Relaxed structures: InAs/In0.75Al0.25As0.5625Sb0.4375 on InAs(001)

Each layer is strained to the substrate's lattice, and an alloy is one quasirandom cell.

Bulk In0.75Al0.25As0.5625Sb0.4375, strained in its (001) plane (4 Al, 9 As, 12 In and 7 Sb atoms), relaxed in r2SCAN+rVV10:
32
Lattice="8.6069 0 0 0 8.6069 0 0 0 12.529" pbc="T T T"
In 0.132 8.526 0.812
In 4.178 8.535 0.831
In 0.015 4.369 0.922
Al 4.274 4.387 0.948
As 6.351 4.36 2.312
As 2.243 4.25 2.4
Sb 6.462 8.572 2.396
As 2.15 0.066 2.493
Al 2.117 2.181 3.818
In 6.486 2.283 3.918
In 2.186 6.438 3.921
In 6.396 6.341 4.033
As 0.131 2.211 5.304
As 0.023 6.415 5.396
Sb 4.184 2.177 5.521
As 4.254 6.413 5.58
In 0.019 0.017 6.824
In 0.122 4.304 6.94
Al 4.288 8.486 6.917
Al 4.188 4.408 7.023
As 2.239 4.386 8.498
Sb 6.394 4.351 8.488
Sb 2.224 8.547 8.533
Sb 6.387 8.529 8.508
In 2.217 2.277 10.021
In 6.401 2.147 10.139
In 2.181 6.344 10.26
In 6.43 6.419 10.371
Sb 0.044 2.179 11.731
As 0.048 6.409 11.802
Sb 4.266 2.277 11.879
As 4.254 6.321 11.923

A superlattice of the two layers (6 Al, 39 As, 42 In and 9 Sb atoms), relaxed in r2SCAN:
96
Lattice="8.6069 0 0 0 8.6069 0 0 0 37.0514" pbc="T T T"
In 0.027 0.037 0.63
In 0.052 4.275 0.7
In 4.276 4.348 0.8
In 4.299 8.56 0.758
As 6.498 0.013 2.212
As 6.492 4.294 2.231
As 2.134 4.309 2.313
As 2.127 8.604 2.252
In 2.15 2.138 3.798
In 6.465 2.15 3.772
In 2.127 6.472 3.809
In 6.489 6.46 3.754
As 4.314 2.148 5.306
As 8.603 2.148 5.321
As 4.321 6.46 5.284
As 8.597 6.459 5.34
In 4.309 4.309 6.83
In 4.311 8.602 6.833
In 8.603 0.005 6.856
In 8.605 4.298 6.853
As 2.158 0 8.368
As 6.451 0.001 8.373
As 2.157 4.303 8.374
As 6.452 4.302 8.378
In 2.152 2.147 9.907
In 6.455 2.145 9.903
In 2.15 6.459 9.903
In 6.456 6.461 9.9
As 4.308 2.143 11.43
As 8.601 2.135 11.441
As 4.306 6.463 11.426
As 8.602 6.47 11.436
In 4.317 4.304 12.937
In 8.588 4.306 12.943
In 4.304 8.605 12.969
In 8.601 8.603 13.004
As 2.153 4.3 14.426
As 2.169 0 14.518
As 6.449 4.31 14.49
As 6.431 8.598 14.537
In 2.167 2.194 15.996
In 6.43 2.17 16.037
In 2.179 6.41 15.991
In 6.419 6.434 16.066
As 0.013 2.17 17.507
As 0.032 6.434 17.509
As 4.279 2.276 17.583
As 4.259 6.334 17.626
In 4.201 0.023 18.984
In 0.101 8.605 18.99
In 0.018 4.303 19.061
Al 4.27 4.281 19.059
As 6.342 4.315 20.444
As 2.249 4.213 20.537
As 2.153 0.095 20.633
Sb 6.451 8.598 20.586
Al 2.115 2.179 21.993
In 2.187 6.434 22.036
In 6.48 2.294 22.117
In 6.39 6.319 22.155
As 0.133 2.211 23.487
As 0.022 6.409 23.531
Sb 4.174 2.177 23.704
As 4.25 6.406 23.718
In 0.019 0.005 24.99
In 0.121 4.314 25.11
Al 4.286 8.473 25.076
Al 4.183 4.415 25.188
As 2.241 4.392 26.67
Sb 6.386 4.354 26.662
Sb 2.229 8.544 26.703
Sb 6.38 8.524 26.678
In 2.224 2.28 28.196
In 6.384 2.145 28.318
In 2.186 6.345 28.44
In 6.422 6.419 28.553
Sb 0.041 2.182 29.898
As 0.048 6.407 29.968
Sb 4.257 2.281 30.084
As 4.25 6.321 30.124
In 0.144 8.524 31.503
In 0.01 4.372 31.624
In 4.165 8.534 31.573
Al 4.272 4.393 31.696
As 2.216 4.264 33.139
As 6.369 4.378 33.05
Sb 6.484 8.565 33.092
As 2.123 0.057 33.232
Al 2.071 2.185 34.545
In 6.54 2.269 34.617
In 2.156 6.438 34.702
In 6.438 6.369 34.778
As 0.125 2.197 36.093
Sb 4.201 2.17 36.127
As 0.016 6.425 36.243
As 4.28 6.436 36.277
